Relaxed structures from a DFT study of these cases:
- the reaction Zn* + 2 F* → Zn vacancy + ZnF2(g) at a top Zn atom (originally bonded to 4 F and 1 O) on fluorinated wurtzite ZnO(10-10), with 11.9 F per nm²
- the reaction ZnCl* + F* → Zn vacancy + ZnFCl(g) at a top Zn atom (originally bonded to 4 F and 1 O) on fluorinated wurtzite ZnO(10-10), with 11.9 F per nm²
- the reaction Zn* + F* + HCl(g) → ZnCl* + HF(g) at a top Zn atom (originally bonded to 4 F and 1 O) on fluorinated wurtzite ZnO(10-10), with 11.9 F per nm²
- the reaction Zn* + 2 F* + HCl(g) → Zn vacancy + ZnFCl(g) + HF(g) at a top Zn atom (originally bonded to 4 F and 1 O) on fluorinated wurtzite ZnO(10-10), with 11.9 F per nm²
- the reaction Zn* + F* + SiCl4(g) → ZnCl* + SiFCl3(g) at a top Zn atom (originally bonded to 4 F and 1 O) on fluorinated wurtzite ZnO(10-10), with 11.9 F per nm²
- a top Zn atom (originally bonded to 4 F and 1 O) carrying 1 Cl (the surface has 1 F fewer) on fluorinated wurtzite ZnO(10-10), with 11.9 F per nm²
- the reaction Zn* + 2 F* + SiCl4(g) → Zn vacancy + ZnFCl(g) + SiFCl3(g) at a top Zn atom (originally bonded to 4 F and 1 O) on fluorinated wurtzite ZnO(10-10), with 11.9 F per nm²

They can include metastable forms and reference structures, such as a clean host or a free molecule. Learned potentials proposed many of the starting structures, and made any amorphous part.

A slab (ClF31O48Zn64), relaxed in r2SCAN+rVV10 with the first 72 atoms held:
144
Lattice="12.232 0 0 -5.4269 10.9622 0 0 0 32.5" pbc="T T F"
F 7.604 2.604 6
F 3.189 5.344 6
F -1.225 8.085 6
F 6.592 10.825 6
F 5.708 0.108 6.566
F 1.293 2.848 6.566
F 9.11 5.589 6.566
F 4.696 8.329 6.566
Zn 0.763 1.065 7.164
Zn 8.58 3.806 7.164
Zn 4.166 6.546 7.164
Zn -0.249 9.287 7.164
Zn 6.806 1.475 7.353
Zn 2.391 4.216 7.353
Zn -2.023 6.957 7.353
Zn 5.794 9.697 7.353
O 2.419 0.333 7.753
O 10.237 3.073 7.753
O 5.822 5.814 7.753
O 1.407 8.554 7.753
F 8.484 0.379 7.923
F 4.069 3.119 7.923
F -0.345 5.86 7.923
F 7.472 8.6 7.923
O 11.643 0.29 8.563
Zn 10.093 1.431 8.645
O 7.228 3.031 8.563
Zn 5.678 4.171 8.645
O 2.813 5.771 8.563
Zn 1.264 6.912 8.645
O -1.601 8.512 8.563
Zn -3.151 9.652 8.645
Zn 3.641 1.34 8.679
Zn -0.774 4.081 8.679
Zn 7.043 6.822 8.679
Zn 2.629 9.562 8.679
F 5.519 0.695 8.988
F 1.105 3.436 8.988
F 8.922 6.176 8.988
F 4.507 8.917 8.988
Zn 12.2 0.006 10.413
Zn 7.785 2.747 10.413
Zn 3.371 5.487 10.413
Zn -1.044 8.228 10.413
O 9.46 1.704 10.505
O 5.045 4.444 10.505
O 0.63 7.185 10.505
O -3.784 9.925 10.505
O 3.331 1.725 10.573
O -1.083 4.466 10.573
O 6.734 7.206 10.573
O 2.319 9.947 10.573
Zn 6.114 0.017 10.766
Zn 1.699 2.757 10.766
Zn -2.716 5.498 10.766
Zn 5.102 8.238 10.766
Zn 9.171 0.023 11.44
Zn 10.832 2.724 11.447
Zn 4.756 2.763 11.44
Zn 0.342 5.504 11.44
Zn 6.417 5.465 11.447
Zn -4.073 8.244 11.44
Zn 2.002 8.205 11.447
Zn -2.412 10.946 11.447
O 0.27 1.677 11.48
O 6.446 1.766 11.519
O 8.087 4.417 11.48
O 2.031 4.507 11.519
O -2.384 7.247 11.519
O 3.673 7.158 11.48
O -0.742 9.898 11.48
O 5.433 9.988 11.519
O 2.481 0.295 13.341
O 8.663 0.386 13.31
Zn 0.797 1.329 13.347
O 10.296 3.031 13.343
O 4.25 3.131 13.307
O 5.893 5.776 13.345
O -0.164 5.871 13.31
Zn 4.206 6.803 13.345
O 1.466 8.517 13.339
O 7.658 8.603 13.31
Zn -0.215 9.552 13.347
Zn 6.985 1.406 13.374
Zn 8.614 4.069 13.351
Zn 2.573 4.151 13.375
Zn -1.842 6.892 13.376
Zn 5.984 9.629 13.372
Zn -0.505 4.12 14.05
Zn 2.906 9.593 14.044
Zn 3.909 1.382 14.057
Zn 7.34 6.845 14.056
O 5.547 0.343 14.213
O 1.135 3.084 14.205
O 8.976 5.81 14.227
O 4.545 8.56 14.197
O 11.676 0.335 14.334
O 7.257 3.071 14.327
O 2.844 5.82 14.331
O -1.567 8.559 14.334
Zn 9.996 1.366 14.423
Zn 5.584 4.109 14.424
Zn 1.167 6.853 14.42
Zn -3.246 9.591 14.423
F 3.298 2.051 15.833
F 6.743 7.539 15.825
F 2.298 10.232 15.832
F -1.059 4.748 15.855
Zn 1.421 2.726 16.103
Zn 9.299 5.431 16.136
Zn 4.864 8.182 16.087
Zn 0.422 10.929 16.107
Zn 0.085 0.065 16.189
Zn 7.884 2.804 16.186
Zn 3.471 5.549 16.187
Zn -0.936 8.292 16.189
O 9.416 1.64 16.271
O 5.003 4.392 16.264
O 0.623 7.161 16.271
O -3.799 9.885 16.271
F 6.271 1.74 16.88
F 1.844 4.5 16.892
F -2.55 7.232 16.871
F 5.272 9.958 16.862
O 0.201 1.729 17.048
O 7.994 4.477 17.008
O 3.645 7.205 17.046
O -0.783 9.937 17.07
Zn 9.011 0.068 17.451
Zn 4.6 2.838 17.471
Zn 0.237 5.654 17.511
Zn 8.012 8.319 17.471
Zn 6.358 5.192 17.65
Zn 2.003 7.961 17.64
Zn 10.764 2.378 17.671
Zn -2.441 10.655 17.665
F 3.503 1.477 18.264
F 6.895 6.968 18.258
F 2.466 9.725 18.282
Cl -1.211 4.399 18.718
F 9.868 1.108 18.828
F 5.413 3.968 18.817
F 1.105 6.759 18.846
F -3.401 9.435 18.823

A slab (ClF31O48Zn64), relaxed in r2SCAN+rVV10 with the first 72 atoms held:
144
Lattice="12.232 0 0 -5.4269 10.9622 0 0 0 32.5" pbc="T T F"
F 7.604 2.604 6
F 3.189 5.344 6
F -1.225 8.085 6
F 6.592 10.825 6
F 5.708 0.108 6.566
F 1.293 2.848 6.566
F 9.11 5.589 6.566
F 4.696 8.329 6.566
Zn 0.763 1.065 7.164
Zn 8.58 3.806 7.164
Zn 4.166 6.546 7.164
Zn -0.249 9.287 7.164
Zn 6.806 1.475 7.353
Zn 2.391 4.216 7.353
Zn -2.023 6.957 7.353
Zn 5.794 9.697 7.353
O 2.419 0.333 7.753
O 10.237 3.073 7.753
O 5.822 5.814 7.753
O 1.407 8.554 7.753
F 8.484 0.379 7.923
F 4.069 3.119 7.923
F -0.345 5.86 7.923
F 7.472 8.6 7.923
O 11.643 0.29 8.563
Zn 10.093 1.431 8.645
O 7.228 3.031 8.563
Zn 5.678 4.171 8.645
O 2.813 5.771 8.563
Zn 1.264 6.912 8.645
O -1.601 8.512 8.563
Zn -3.151 9.652 8.645
Zn 3.641 1.34 8.679
Zn -0.774 4.081 8.679
Zn 7.043 6.822 8.679
Zn 2.629 9.562 8.679
F 5.519 0.695 8.988
F 1.105 3.436 8.988
F 8.922 6.176 8.988
F 4.507 8.917 8.988
Zn 12.2 0.006 10.413
Zn 7.785 2.747 10.413
Zn 3.371 5.487 10.413
Zn -1.044 8.228 10.413
O 9.46 1.704 10.505
O 5.045 4.444 10.505
O 0.63 7.185 10.505
O -3.784 9.925 10.505
O 3.331 1.725 10.573
O -1.083 4.466 10.573
O 6.734 7.206 10.573
O 2.319 9.947 10.573
Zn 6.114 0.017 10.766
Zn 1.699 2.757 10.766
Zn -2.716 5.498 10.766
Zn 5.102 8.238 10.766
Zn 9.171 0.023 11.44
Zn 10.832 2.724 11.447
Zn 4.756 2.763 11.44
Zn 0.342 5.504 11.44
Zn 6.417 5.465 11.447
Zn -4.073 8.244 11.44
Zn 2.002 8.205 11.447
Zn -2.412 10.946 11.447
O 0.27 1.677 11.48
O 6.446 1.766 11.519
O 8.087 4.417 11.48
O 2.031 4.507 11.519
O -2.384 7.247 11.519
O 3.673 7.158 11.48
O -0.742 9.898 11.48
O 5.433 9.988 11.519
O 2.482 0.292 13.343
O 8.664 0.39 13.308
Zn 0.798 1.327 13.347
O 10.301 3.038 13.344
O 4.251 3.129 13.308
Zn 8.615 4.069 13.348
O 5.882 5.777 13.342
O -0.162 5.874 13.306
Zn 4.197 6.809 13.347
O 1.469 8.516 13.34
O 7.654 8.609 13.308
Zn -0.218 9.547 13.349
Zn 6.985 1.412 13.375
Zn 2.574 4.149 13.375
Zn -1.841 6.891 13.377
Zn 5.976 9.628 13.374
Zn 3.914 1.376 14.05
Zn -0.496 4.123 14.046
Zn 7.317 6.857 14.049
Zn 2.902 9.599 14.045
O 5.551 0.34 14.209
O 1.136 3.081 14.21
O 8.954 5.822 14.212
O 4.539 8.561 14.211
O 11.676 0.333 14.333
O 7.26 3.077 14.335
O 2.845 5.815 14.334
O -1.56 8.55 14.347
Zn 10 1.366 14.418
Zn 5.581 4.111 14.423
Zn 1.168 6.854 14.427
Zn -3.241 9.584 14.423
F 3.322 2.059 15.827
F -1.083 4.832 15.821
F 6.721 7.526 15.831
F 2.303 10.254 15.828
Zn 1.439 2.704 16.106
Zn 9.255 5.448 16.109
Zn 4.841 8.185 16.106
Zn 0.429 10.928 16.104
Zn 0.085 0.05 16.184
Zn 7.895 2.801 16.19
Zn 3.467 5.546 16.191
Zn -0.922 8.276 16.206
O 9.437 1.65 16.266
O 5.014 4.403 16.269
O 0.631 7.133 16.283
O -3.799 9.867 16.267
F 6.277 1.743 16.878
F 1.841 4.486 16.88
F -2.545 7.219 16.887
F 5.276 9.957 16.876
O 0.237 1.698 17.06
O 8.031 4.458 17.052
O 3.62 7.2 17.061
O -0.787 9.939 17.059
Zn 9.031 0.099 17.463
Zn 4.61 2.839 17.469
Zn 0.16 5.57 17.467
Zn 8.013 8.316 17.473
Zn 10.805 2.401 17.658
Zn 6.376 5.179 17.656
Zn 1.981 7.933 17.685
Zn -2.442 10.653 17.664
F -0.958 4.186 18.231
F 3.507 1.479 18.255
F 6.906 6.959 18.259
F 2.51 9.725 18.267
F 9.866 1.187 18.828
F 5.408 3.971 18.821
F -3.417 9.449 18.824
Cl 0.839 6.787 19.288

A slab (ClF31O48Zn64), relaxed in r2SCAN+rVV10 with the first 72 atoms held:
144
Lattice="12.232 0 0 -5.4269 10.9622 0 0 0 32.5" pbc="T T F"
F 7.604 2.604 6
F 3.189 5.344 6
F -1.225 8.085 6
F 6.592 10.825 6
F 5.708 0.108 6.566
F 1.293 2.848 6.566
F 9.11 5.589 6.566
F 4.696 8.329 6.566
Zn 0.763 1.065 7.164
Zn 8.58 3.806 7.164
Zn 4.166 6.546 7.164
Zn -0.249 9.287 7.164
Zn 6.806 1.475 7.353
Zn 2.391 4.216 7.353
Zn -2.023 6.957 7.353
Zn 5.794 9.697 7.353
O 2.419 0.333 7.753
O 10.237 3.073 7.753
O 5.822 5.814 7.753
O 1.407 8.554 7.753
F 8.484 0.379 7.923
F 4.069 3.119 7.923
F -0.345 5.86 7.923
F 7.472 8.6 7.923
O 11.643 0.29 8.563
Zn 10.093 1.431 8.645
O 7.228 3.031 8.563
Zn 5.678 4.171 8.645
O 2.813 5.771 8.563
Zn 1.264 6.912 8.645
O -1.601 8.512 8.563
Zn -3.151 9.652 8.645
Zn 3.641 1.34 8.679
Zn -0.774 4.081 8.679
Zn 7.043 6.822 8.679
Zn 2.629 9.562 8.679
F 5.519 0.695 8.988
F 1.105 3.436 8.988
F 8.922 6.176 8.988
F 4.507 8.917 8.988
Zn 12.2 0.006 10.413
Zn 7.785 2.747 10.413
Zn 3.371 5.487 10.413
Zn -1.044 8.228 10.413
O 9.46 1.704 10.505
O 5.045 4.444 10.505
O 0.63 7.185 10.505
O -3.784 9.925 10.505
O 3.331 1.725 10.573
O -1.083 4.466 10.573
O 6.734 7.206 10.573
O 2.319 9.947 10.573
Zn 6.114 0.017 10.766
Zn 1.699 2.757 10.766
Zn -2.716 5.498 10.766
Zn 5.102 8.238 10.766
Zn 9.171 0.023 11.44
Zn 10.832 2.724 11.447
Zn 4.756 2.763 11.44
Zn 0.342 5.504 11.44
Zn 6.417 5.465 11.447
Zn -4.073 8.244 11.44
Zn 2.002 8.205 11.447
Zn -2.412 10.946 11.447
O 0.27 1.677 11.48
O 6.446 1.766 11.519
O 8.087 4.417 11.48
O 2.031 4.507 11.519
O -2.384 7.247 11.519
O 3.673 7.158 11.48
O -0.742 9.898 11.48
O 5.433 9.988 11.519
O 2.477 0.299 13.337
O 8.665 0.387 13.306
O 10.303 3.033 13.343
O 4.251 3.13 13.308
Zn 8.621 4.068 13.345
O 5.881 5.786 13.337
O -0.166 5.863 13.308
O 1.466 8.503 13.344
O 7.653 8.611 13.308
Zn -0.214 9.544 13.345
Zn 0.795 1.335 13.353
Zn 6.99 1.407 13.373
Zn 2.579 4.153 13.377
Zn 4.193 6.812 13.352
Zn -1.844 6.887 13.374
Zn 5.977 9.633 13.372
Zn 3.92 1.373 14.042
Zn 2.894 9.599 14.048
Zn -0.497 4.112 14.057
Zn 7.313 6.864 14.059
O 5.555 0.335 14.203
O 1.15 3.088 14.236
O 8.95 5.822 14.215
O 4.536 8.569 14.201
O 11.678 0.333 14.334
O 7.259 3.079 14.32
O -1.58 8.56 14.323
Zn 9.999 1.364 14.426
Zn 5.587 4.117 14.411
O 2.854 5.807 14.366
Zn 1.168 6.835 14.427
Zn -3.255 9.601 14.422
F 3.318 1.986 15.831
F -1.091 4.772 15.833
F 6.709 7.557 15.831
F 2.296 10.25 15.828
Zn 1.448 2.699 16.122
Zn 9.26 5.431 16.104
Zn 4.833 8.239 16.105
Zn 0.425 10.935 16.103
Zn 0.074 0.068 16.201
Zn 7.867 2.8 16.177
Zn 3.538 5.595 16.214
Zn -0.941 8.283 16.167
O 9.409 1.653 16.257
O 5.069 4.421 16.258
O 0.583 7.108 16.261
O -3.803 9.888 16.276
F 6.254 1.752 16.867
F -2.54 7.207 16.884
F 5.265 9.989 16.908
O 0.141 1.75 17.01
O 3.576 7.28 17.037
O 8.072 4.431 17.077
O -0.765 9.916 17.059
Zn 9.012 0.124 17.487
Zn 4.585 2.86 17.474
Zn 8.019 8.318 17.467
Zn 10.742 2.498 17.639
Cl 2.082 4.339 17.618
Zn 0.042 5.69 17.565
Zn 6.419 5.159 17.666
Zn 1.914 7.973 17.652
Zn -2.415 10.637 17.669
F 3.552 1.442 18.273
F -1.091 4.312 18.279
F 6.931 6.948 18.254
F 2.47 9.747 18.272
F 9.81 1.276 18.822
F 5.431 3.964 18.822
F 0.77 6.961 18.847
F -3.383 9.421 18.822
